Relaxed structures: amorphous Al58Si35Ba7 oxynitride with 40% N

A learned potential made each cell by melting and quenching, and DFT then relaxed it at 0 K.

A cell of the glass, with its volume free (Al24Ba3N22O34Si14), relaxed in r2SCAN+rVV10:
97
Lattice="10.5679 0 0 0 10.5679 0 0 0 10.5679" pbc="T T T"
O 10.028 3.897 0.037
O 9.252 7.247 0.063
N 4.375 9.962 0.117
N 3.718 5.012 0.236
Si 0.126 8.005 0.187
Si 5.438 8.535 0.164
Al 6.7 2.778 0.303
O 6.395 6.924 0.283
O 6.78 0.95 0.76
Al 3.095 6.614 0.777
N 1.465 7.194 0.946
O 2.085 2.774 1.207
Al 8.032 7.126 1.346
Al 3.646 3.737 1.523
Si 9.352 4.08 1.484
N 0.087 9.098 1.547
N 7.98 3.092 1.651
N 5.369 3.213 1.925
O 8.456 5.454 1.861
O 5.192 8.497 1.905
Al 4.022 10.008 1.857
Al 7.789 1.343 2.18
Si 1.291 8.212 2.346
O 3.567 6.648 2.548
O 9.146 0.474 2.646
Al 6.97 4.414 2.588
N 8.149 8.441 2.572
Si 1.351 3.036 2.695
O 6.088 5.956 2.716
O 2.523 9.31 2.71
Si 9.485 9.465 2.741
N 10.405 3.762 2.805
Si 5.102 7.168 2.931
N 4.097 0.779 3.032
O 2.528 4.237 3.013
Si 5.222 2.008 3.21
O 6.676 1.34 3.531
O 1.032 7.008 3.578
O 1.598 1.784 3.686
Al 2.538 0.281 3.842
Al 2.419 5.856 3.765
N 10.383 9.272 4.301
Al 9.432 3.596 4.407
N 7.588 4.172 4.413
O 5.091 7.765 4.401
O 4.953 2.987 4.559
Ba 7.046 9.536 4.689
Al 10.276 7.489 4.883
O 9.733 2.11 5.155
Si 6.134 3.787 5.343
O 3.064 5.899 5.321
O 8.583 7.152 5.325
Al 7.64 5.739 5.498
N 2.362 10.172 5.55
O 10.136 4.797 5.608
Al 4.478 6.784 5.777
Si 0.686 9.608 5.823
N 5.827 5.444 5.905
O 4.941 0.268 6.097
N 0.662 7.945 6.414
Ba 1.71 2.263 6.538
Al 9.265 1.318 6.583
Si 3.708 9.867 6.611
O 7.681 0.615 6.697
N 6.301 3.034 6.925
N 4.232 8.266 6.929
N 0.009 0.107 6.967
Al 6.089 1.189 7.032
Si 9.686 4.729 7.185
O 8.06 5.187 7.238
Al 5.79 4.695 7.671
N 9.502 3.121 7.77
O 10.399 5.932 8.018
Si 0.801 7.302 7.96
O 3.35 10.547 8.113
Al 7.683 3.312 8.304
Ba 8.242 7.899 8.313
N 4.573 5.729 8.398
Al 3.804 7.384 8.404
O 2.202 6.578 8.523
O 5.794 0.777 8.755
O 2.025 3.616 8.78
Al 10.557 10.328 8.815
Al 2.984 4.984 9.056
N 0.452 8.5 9.132
O 8.853 10.186 9.234
Si 4.268 0.468 9.416
O 8.025 2.058 9.548
Al 9.843 2.498 9.541
N 6.493 4.145 9.508
N 0.593 1.282 9.616
Al 7.335 0.251 9.776
O 3.69 1.877 9.916
O 6.647 9.128 9.852
Al 1.991 2.3 10.01
Al 5.442 5.533 10.114
O 4.132 7.575 10.174

A cell of the glass, with its volume free (Al23Ba3N23O33Si15), relaxed in r2SCAN+rVV10:
97
Lattice="10.5022 0 0 0 10.5022 0 0 0 10.5022" pbc="T T T"
Si 1.167 2.214 0.226
N 4.357 2.654 0.246
O 6.8 3.62 0.223
O 8.335 6.313 0.248
Al 8.278 4.502 0.367
N 4.301 10.018 0.529
Al 5.617 8.706 0.649
Si 3.391 3.964 0.72
O 5.469 6.962 0.66
N 9.826 8.921 0.679
Al 9.478 0.152 1.039
O 6.444 0.994 1.105
N 1.722 3.638 1.066
O 0.286 1.284 1.216
Al 9.378 7.306 1.331
Al 1.849 7.931 1.289
O 0.484 6.526 1.39
Al 5.586 2.552 1.643
Si 4.558 6.216 1.727
N 9.203 3.951 1.843
O 3.123 6.884 1.85
Al 0.428 4.769 1.926
Si 3.638 0.014 2
N 4.415 4.511 2.034
O 6.416 8.911 2.271
N 2.383 9.485 2.374
Al 6.781 0.15 2.586
O 8.553 0.184 2.58
N 4.285 1.321 2.868
O 8.602 7.064 2.927
O 6.788 2.618 2.975
Si 8.256 3.378 3.214
O 5.431 6.451 3.24
Al 6.903 7.53 3.291
Al 4.602 4.868 3.822
N 0.439 5.162 3.778
Si 1.693 9.449 3.891
O 7.818 4.721 4.005
Al 9.403 0.612 4.051
Al 9.203 5.766 4.1
O 1.42 7.792 4.097
O 6.318 0.243 4.282
N 0.449 10.397 4.314
N 9.068 2.399 4.439
O 3.106 5.617 4.376
Si 1.586 6.183 4.427
Al 5.203 1.699 4.517
Ba 1.564 2.537 4.57
O 4.917 3.518 4.865
O 2.901 9.768 5.013
N 7.005 7.991 5.059
Al 7.03 9.733 5.535
O 8.536 0.255 5.705
Ba 4.254 7.68 5.673
O 8.942 6.275 5.784
Si 8.383 1.992 5.994
O 6.208 5.593 5.991
N 4.391 1.166 6.149
O 1.348 6.345 6.065
Si 7.404 6.719 6.158
Si 3.067 0.173 6.396
N 6.721 2.222 6.357
Al 5.789 3.917 6.421
Ba 10.254 8.617 6.395
O 1.742 1.078 6.752
O 3.369 4.802 7.065
N 6.207 9.791 7.143
Si 5.714 0.975 7.213
Si 1.931 5.503 7.319
N 9.327 2.374 7.378
O 0.758 4.462 7.73
N 3.055 9.643 7.734
N 7.452 7.276 7.775
O 5.536 4.315 8.188
Si 9.988 3.646 8.298
O 2.513 6.638 8.31
Si 6.337 8.481 8.317
Al 1.706 0.27 8.422
O 4.826 7.493 8.426
Al 4.231 5.605 8.516
N 0.016 10.116 8.616
Al 9.592 1.139 8.768
O 10.109 7.459 8.831
N 5.629 1.376 8.879
Al 3.084 8.241 8.86
O 8.942 4.707 9.01
Al 8.639 6.565 9.002
Al 5.637 3.16 9.506
O 10.454 2.657 9.556
N 2.232 1.377 9.733
Si 0.19 8.76 9.707
N 6.708 9.126 9.792
Al 6.819 0.416 9.991
Al 3.996 1.024 9.972
O 8.522 0.857 10.107
O 3.671 5.109 10.087
N 1.822 8.54 10.092

A cell of the glass, with its volume free (Al24Ba3N22O34Si14), relaxed in r2SCAN+rVV10:
97
Lattice="10.516 0 0 0 10.516 0 0 0 10.516" pbc="T T T"
O 9.371 3.395 0.143
O 5.759 10.274 0.073
O 3.365 1.26 0.167
N 8.266 9.984 0.34
Al 1.578 1.268 0.372
Si 1.461 8.791 0.491
O 0.647 5.03 0.792
N 0.692 10.273 0.803
O 6.447 7.623 0.967
N 4.958 3.509 1.307
Al 9.377 4.639 1.335
Al 6.873 0.191 1.396
Si 9.61 10.246 1.438
O 1.827 2.695 1.548
Al 3.623 2.326 1.594
O 7.556 4.651 1.623
O 9.201 6.474 1.59
Al 2.855 6.459 1.676
Al 7.475 6.417 1.767
N 1.653 7.858 1.916
Si 1.255 4.161 2.082
O 9.31 1.157 2.184
Al 6.435 3.478 2.331
O 6.484 1.665 2.398
Al 10.406 7.511 2.429
Al 5.636 8.139 2.43
O 4.337 6.962 2.596
O 9.535 9.032 2.561
N 6 9.798 2.836
N 2.491 5 2.875
N 3.735 1.196 3.013
N 10.276 4.039 2.954
Si 5.35 0.73 3.379
Al 9.883 2.265 3.423
O 6.705 6.913 3.353
Al 5.287 5.878 3.834
N 6.236 4.26 4.034
O 10.434 6.849 4.038
N 0.954 1.577 4.237
Si 2.686 1.566 4.358
O 8.397 2.725 4.451
Si 2.798 4.714 4.594
Al 10.37 5.19 4.578
Ba 2.339 8.289 4.579
N 5.674 1.198 4.984
N 3.404 3.118 4.951
O 8.782 0.386 5.145
N 3.992 5.899 5.126
Ba 8.363 8.35 5.075
Al 5.249 3.045 5.165
Si 7.66 4.029 5.226
Al 10.512 0.511 5.344
O 1.377 4.846 5.379
O 3.102 0.373 5.459
Al 7.439 1.407 5.622
O 0.288 9.275 5.65
N 8.96 5.008 5.823
O 5.671 9.171 6.045
Al 4.709 0.177 6.283
N 6.68 3.206 6.354
Al 4.278 6.34 6.873
O 0.383 0.765 7.064
O 6.179 6.759 7.211
O 7.105 0.891 7.33
Si 0.303 9.667 7.286
Ba 2.15 2.725 7.455
Si 5.694 8.374 7.458
Si 9.332 4.845 7.616
O 3.25 5.286 7.758
N 4.101 7.938 7.833
O 1.686 8.999 7.77
O 10.217 3.455 7.917
N 9.393 9.2 8.026
N 4.032 0.138 8.064
Al 7.167 2.698 8.108
N 7.893 4.429 8.414
N 10.296 6.05 8.381
O 6.679 9.136 8.509
Si 3.151 9.206 8.455
Al 8.151 10.494 8.501
Al 6.884 5.853 8.748
Al 9.528 7.621 8.939
O 8.591 1.684 8.95
O 5.756 2.38 9.333
Si 9.843 2.659 9.336
Si 3.662 5.34 9.336
O 7.88 7.181 9.502
Al 4.726 0.782 9.622
O 0.755 1.949 9.563
N 5.379 5.258 9.573
O 3.481 3.679 9.652
Al 0.954 6.097 9.852
O 2.785 9.122 10.069
Si 5.077 3.682 10.17
O 0.352 7.814 10.169
Al 7.037 8.704 10.219
N 2.73 6.239 10.346

A cell of the glass, with its volume free (Al26Ba3N24O36Si15), relaxed in r2SCAN+rVV10:
104
Lattice="10.7585 0 0 0 10.7585 0 0 0 10.7585" pbc="T T T"
N 8.911 0.678 0.085
Al 0.495 3.96 0.086
O 8.24 3.528 0.477
N 8.325 6.492 0.499
Si 2.838 4.316 0.619
O 0.481 9.413 0.916
O 2.7 0.922 0.984
Si 9.039 2.138 1.018
O 10.629 2.667 1.063
N 1.472 5.163 1.1
Al 8.048 10.096 1.179
O 6.183 7.736 1.309
O 3.443 3.296 1.75
O 5.854 4.947 1.979
Ba 4.271 9.552 1.951
Si 8.867 7.119 2.058
Si 2.865 1.803 2.332
N 8.843 8.831 2.323
Si 6.03 6.492 2.355
N 10.492 6.866 2.403
Al 0.006 8.752 2.475
O 6.881 10.516 2.483
Si 0.798 5.588 2.578
N 8.916 1.868 2.65
O 3.983 1.02 3.149
Al 10.559 2.5 3.073
O 7.621 6.577 3.102
O 4.713 7.021 3.129
O 1.481 1.892 3.264
O 0.014 4.297 3.327
Al 7.455 1.23 3.531
Al 5.704 4.099 3.564
O 2.032 5.926 3.575
N 6.145 2.423 3.759
O 1.094 9.196 3.764
Al 7.677 9.221 3.895
O 3.934 4.055 4.394
O 8.353 0.012 4.596
Al 4.7 1.731 4.689
Si 2.785 5.16 4.776
Al 5.096 6.995 4.847
N 6.168 5.36 4.916
N 6.143 8.557 4.939
O 10.436 2.426 5.06
Al 7.761 6.356 5.073
Al 10.533 4.323 5.17
O 9.442 5.691 5.178
N 8.834 8.224 5.264
O 3.088 1.315 5.426
Al 1.34 1.405 5.445
Si 1.471 9.143 5.367
O 5.789 0.445 5.607
O 1.552 4.405 5.604
N 3.161 8.933 5.733
N 3.632 6.217 5.784
Al 9.374 9.959 5.797
Al 4.829 9.705 6.043
N 0.483 10.478 6.046
Al 10.083 7.137 6.115
Al 5.052 4.467 6.206
N 1.074 7.651 6.213
O 7.691 2.344 6.298
Al 9.351 2.424 6.646
N 4.989 2.637 6.553
Si 2.763 7.477 6.636
Al 7.21 8.532 6.601
Si 6.34 1.596 6.77
O 7.29 6.755 6.836
N 10.177 4.002 7.092
O 8.319 9.799 7.227
Al 3.454 1.697 7.266
N 1.546 1.972 7.288
Al 1.268 3.745 7.338
O 4.052 0.041 7.48
N 5.702 9.026 7.578
O 9.838 6.591 7.788
Al 0.459 0.492 7.934
O 9.59 1.259 7.896
N 5.021 5.013 7.96
Si 9.497 5.063 8.23
Al 6.572 5.939 8.22
O 2.184 4.873 8.253
N 6.606 0.851 8.379
N 3.249 7.268 8.356
Si 5.316 10.464 8.498
Al 8.472 0.027 8.723
Si 3.603 5.559 8.673
N 7.893 4.851 8.865
Al 4.809 8.139 8.912
O 10.158 9.847 8.987
O 3.828 1.873 9.091
O 1.126 0.65 9.621
N 6.063 7.018 9.558
Ba 0.653 7.466 9.661
N 10.185 4.887 9.818
Ba 5.82 3.132 9.918
O 4.72 9.719 9.867
Al 2.513 1.541 10.121
O 2.017 3.234 10.375
Si 8.579 4.962 10.443
O 3.782 5.158 10.352
O 7.651 9.144 10.472
Al 10.616 10.573 10.539
Si 7.084 7.621 10.67

A cell of the glass, with its volume free (Al25Ba2N23O35Si15), relaxed in r2SCAN+rVV10:
100
Lattice="10.5591 0 0 0 10.5591 0 0 0 10.5591" pbc="T T T"
Al 8.396 4.148 0.148
N 1.005 5.566 0.122
Al 2.868 5.71 0.166
N 6.841 2.918 0.286
O 4.265 4.328 0.374
O 1.242 9.948 0.461
Al 10.461 8.801 0.704
Al 2.989 9.438 0.712
O 9.158 9.949 0.765
N 6.768 0.332 0.873
N 7.296 7.996 0.871
N 3.777 0.561 1.057
Al 5.528 7.514 1.062
O 6.192 5.654 1.235
N 9.031 5.416 1.34
Ba 0.543 1.681 1.365
Si 7.709 9.547 1.36
Si 6.99 1.845 1.616
Si 0.069 5.963 1.606
N 3.674 6.291 1.672
Si 4.764 5.016 1.912
Al 7.769 6.527 1.978
N 0.12 7.641 2.122
O 8.466 2.011 2.33
N 2.625 8.78 2.393
Al 4.513 0.678 2.685
O 0.924 5.098 2.666
O 5.861 1.971 2.832
N 5.216 7.956 2.791
Si 3.576 7.466 2.93
Si 1.073 8.813 3.148
O 7.747 9.438 3.141
O 10.53 10.099 3.144
N 4.9 4.397 3.464
O 7.485 6.897 3.708
Si 6.305 8.654 3.849
Si 8.724 2.466 3.925
O 10.274 2.941 3.932
O 5.486 10.2 3.874
Al 0.765 4.302 4.114
O 3.615 1.23 4.227
Al 6.032 3.196 4.244
O 7.699 3.696 4.197
Al 9.107 10.16 4.241
N 3.097 6.633 4.326
O 2.34 3.646 4.557
Al 3.6 4.945 4.629
N 1.576 8.967 4.787
N 8.453 1.148 4.933
Al 5.042 0.68 5.21
Al 2.48 2.053 5.325
Al 7.294 6.61 5.435
N 6.273 8.203 5.549
O 0.244 4.87 5.72
Al 2.49 7.607 5.655
O 9.506 9.229 5.717
N 5.893 2.171 5.904
O 0.931 1.815 6.123
Si 0.507 9.047 6.062
O 3.862 4.902 6.379
O 0.799 7.33 6.415
Al 7.724 1.756 6.54
Al 10.54 3.253 6.531
O 6.442 5.277 6.561
N 8.663 6.348 6.589
O 4.791 10.281 6.593
Si 10.297 6.114 6.739
Si 5.154 8.732 6.715
O 3.241 1.919 6.946
O 3.725 7.864 6.943
N 8.84 3.175 7.176
O 1.212 9.671 7.333
Si 5.047 5.061 7.4
Al 4.888 2.098 7.508
Al 8.021 4.84 7.554
Al 1.71 1.837 7.985
O 1.02 3.446 7.989
N 7.771 0.96 8.311
O 5.247 3.678 8.305
N 10.54 5.763 8.345
O 5.55 8.45 8.28
Ba 8.219 8.619 8.491
Al 9.324 1.942 8.731
O 4.983 6.068 8.703
O 0.29 0.917 8.78
Si 4.158 7.584 8.865
O 5.03 1.221 9.11
Al 1.107 9.846 9.101
N 2.642 6.875 9.247
O 7.444 4.907 9.269
Si 0.923 6.803 9.329
O 2.97 10.073 9.341
Al 0.325 4.294 9.375
N 0.117 8.265 9.519
O 2.578 2.071 9.569
Al 6.712 1.202 9.764
Si 3.624 0.927 9.987
Al 5.841 4.278 9.974
N 9.727 3.107 10.093
O 4.403 8.245 10.455

A cell of the glass, with its volume free (Al23Ba3N23O33Si15), relaxed in r2SCAN+rVV10:
97
Lattice="10.4621 0 0 0 10.4621 0 0 0 10.4621" pbc="T T T"
O 7.686 8.491 0.203
Al 0.031 3.372 0.361
O 6.282 4.902 0.425
Al 0.273 7.109 0.737
Al 6.01 8.64 0.667
O 10.143 8.891 0.723
O 5.701 10.345 0.686
Si 5.575 1.479 0.817
N 7.168 2.215 0.83
Al 3.623 3.02 0.87
Si 7.486 3.922 0.881
N 3.557 4.961 0.871
Si 8.494 1.175 1.09
N 1.791 2.838 1.144
O 3.25 8.878 1.12
N 0.327 5.108 1.152
O 9.832 2.055 1.502
Al 5.203 5.769 1.525
Al 1.972 4.662 1.78
Al 8.633 8.63 1.757
O 5.919 7.408 1.94
O 9.233 6.937 1.99
N 4.655 2.155 2.1
O 1.327 7.474 2.167
O 8.31 10.452 2.168
N 8.162 4.412 2.351
Si 9.58 5.383 2.353
Si 2.22 8.793 2.41
Al 0.953 1.733 2.479
N 1.646 0 2.719
O 5.262 5.475 3.235
O 7.826 8.588 3.434
O 2.29 4.539 3.513
Si 5 1.793 3.702
Al 6.391 7.241 3.741
N 6.39 0.841 3.899
N 10.037 5.12 3.997
N 2.788 8.653 3.978
Si 7.821 10.3 3.982
N 0.661 2.437 4.085
Al 8.185 4.472 4.17
Si 0.883 4.056 4.346
Al 4.034 4.766 4.262
Si 2.437 10.324 4.309
O 9.344 0.224 4.436
O 3.917 0.635 4.368
O 4.66 3.126 4.655
N 5.364 8.317 4.76
O 7.36 5.924 4.855
Ba 0.037 8.03 4.885
Si 3.805 7.796 5.065
Al 5.567 10.121 5.131
Al 0.093 1.16 5.271
N 3.579 6.126 5.321
O 7.976 3.309 5.443
O 7.338 9.852 5.579
N 1.458 10.46 5.663
O 1.255 4.228 5.917
Al 7.946 6.035 6.536
O 8.601 7.594 6.64
N 3.223 8.378 6.637
O 5.098 0.184 6.762
N 10.011 1.978 6.924
Si 8.689 3.12 6.865
Al 3.012 6.517 6.976
Al 7.512 8.894 6.988
Si 0.56 4.97 7.169
N 9.279 4.763 7.289
N 1.142 6.51 7.276
Al 1.982 9.835 7.367
Ba 4.787 2.595 7.471
Al 4.545 9.244 7.601
O 6.014 8.211 7.785
O 2.079 1.389 7.967
Si 0.831 2.374 8.036
O 7.706 2.412 7.966
N 4.075 5.662 8.237
O 7.117 5.811 8.179
O 8.314 9.879 8.159
O 1.238 3.981 8.342
N 0.517 9.171 8.374
Al 8.81 1.097 8.497
Al 5.579 6.643 8.552
Si 0.712 7.517 8.6
N 3.384 9.599 8.949
Al 8.707 5.525 9.035
O 10.377 2.219 9.392
N 9.766 6.964 9.454
Al 9.182 8.989 9.574
Al 3.092 5.666 9.719
N 2.01 7.177 9.856
Si 3.322 8.347 10.021
O 4.612 2.182 10.089
O 4.875 7.563 10.084
O 8.885 0.435 10.164
O 8.728 4.178 10.218
Ba 1.537 0.295 10.384
